Relaxed point defects in ScMn4N5 (Immm)

Each is one defect in a periodic cell, named by the atoms that it adds and removes. Nearby atoms may have rearranged, and its site needn't be the most stable one. Unless it was free, the lattice is the bulk crystal's, which may come from another functional.

One N vacancy (Mn40N49Sc10, net moment 0.2 μB), relaxed in r2SCAN:
99
Lattice="-1.5562 -6.4941 -7.4594 5.983 -8.6588 0.0486 -4.4268 -6.4941 7.4108" pbc="T T T"
Sc 4.42 -15.152 -7.404
Sc 1.438 -10.818 -7.418
N 2.9 -15.172 -5.869
Mn 2.914 -13.004 -5.885
N -0.057 -10.81 -5.854
Mn -0.076 -8.644 -5.906
Mn -1.522 -10.829 -4.452
Mn 1.467 -15.164 -4.444
N 4.464 -13.077 -4.357
N 1.461 -13.04 -4.402
Mn 1.464 -10.838 -4.416
N -1.5 -8.578 -4.394
N 1.432 -8.577 -4.401
Mn -1.54 -6.5 -4.445
N 3.022 -15.161 -2.953
N -0.024 -15.119 -3.024
Mn -0.028 -13.029 -3.012
Mn 2.969 -13.021 -2.973
N -0.01 -10.886 -3.016
N -2.995 -10.799 -3.039
N 2.974 -10.833 -3.001
Mn -0.022 -8.669 -2.995
Mn -3.008 -8.636 -3.018
Mn 2.958 -8.629 -2.99
Mn -0.03 -4.312 -2.995
N 1.5 -17.32 -1.564
N -1.499 -13.023 -1.609
N 1.503 -13.002 -1.574
Mn -4.461 -10.818 -1.56
Mn -1.472 -10.828 -1.552
N -1.49 -8.6 -1.609
N 1.467 -8.614 -1.597
N 4.484 -8.635 -1.551
N -1.488 -4.381 -1.604
N 1.474 -4.367 -1.584
Mn -1.48 -15.159 -1.542
Mn 1.531 -15.158 -1.495
Mn 1.512 -10.84 -1.527
Mn 4.502 -10.814 -1.504
Mn -1.491 -6.492 -1.511
Mn 1.533 -6.482 -1.495
N 0.002 -6.49 -0.063
N 0.015 -19.484 0.011
Sc 0.003 -17.318 0.015
N -2.999 -15.153 -0.033
N 0.008 -15.153 -0.002
Sc -2.992 -12.988 -0.036
Sc 0.003 -12.989 -0.014
Sc 2.993 -12.983 0.029
N -2.99 -10.824 -0.037
N -0.012 -10.822 -0.015
N 2.973 -10.822 -0.016
Sc -2.994 -8.662 -0.012
Sc -0.012 -8.654 -0.013
Sc 2.977 -8.659 0.012
N -2.981 -6.492 -0.017
N 3.001 -6.49 0.04
Sc 0 -4.326 0.004
N 0 -2.162 0.008
Mn -1.517 -15.129 1.52
N -1.485 -12.974 1.549
Mn -4.506 -10.837 1.503
Mn -1.525 -10.838 1.507
Mn 1.464 -10.819 1.53
Mn -1.522 -6.495 1.514
Mn 1.48 -6.505 1.534
N -1.491 -17.314 1.589
N 1.497 -17.337 1.608
Mn 1.473 -15.139 1.556
N -4.476 -12.985 1.587
N 1.494 -12.957 1.6
Mn 4.461 -10.813 1.557
N -1.502 -8.682 1.577
N 1.467 -8.681 1.578
N -1.492 -4.296 1.579
Mn 0.024 -17.293 3.011
N 0.02 -15.103 3.024
Mn -2.948 -12.98 2.963
Mn 0.028 -12.97 2.995
Mn 3.029 -12.97 3.038
N -3 -10.893 3.005
N 0.013 -10.828 3.018
Mn -2.976 -8.657 2.988
Mn 0.019 -8.674 2.991
N -2.984 -6.458 3.011
N 0.007 -6.527 3.007
N 3.018 -10.808 3.051
N -1.484 -12.959 4.411
Mn -1.469 -10.832 4.428
N -1.458 -8.69 4.406
N -4.453 -8.598 4.393
Mn -1.466 -6.497 4.422
Mn 1.525 -15.119 4.459
N 1.547 -13.019 4.453
Mn 1.53 -10.815 4.462
N -2.934 -6.474 5.838
Mn 0.077 -12.981 5.939
N 0.06 -10.815 5.873
Mn -2.917 -8.65 5.897
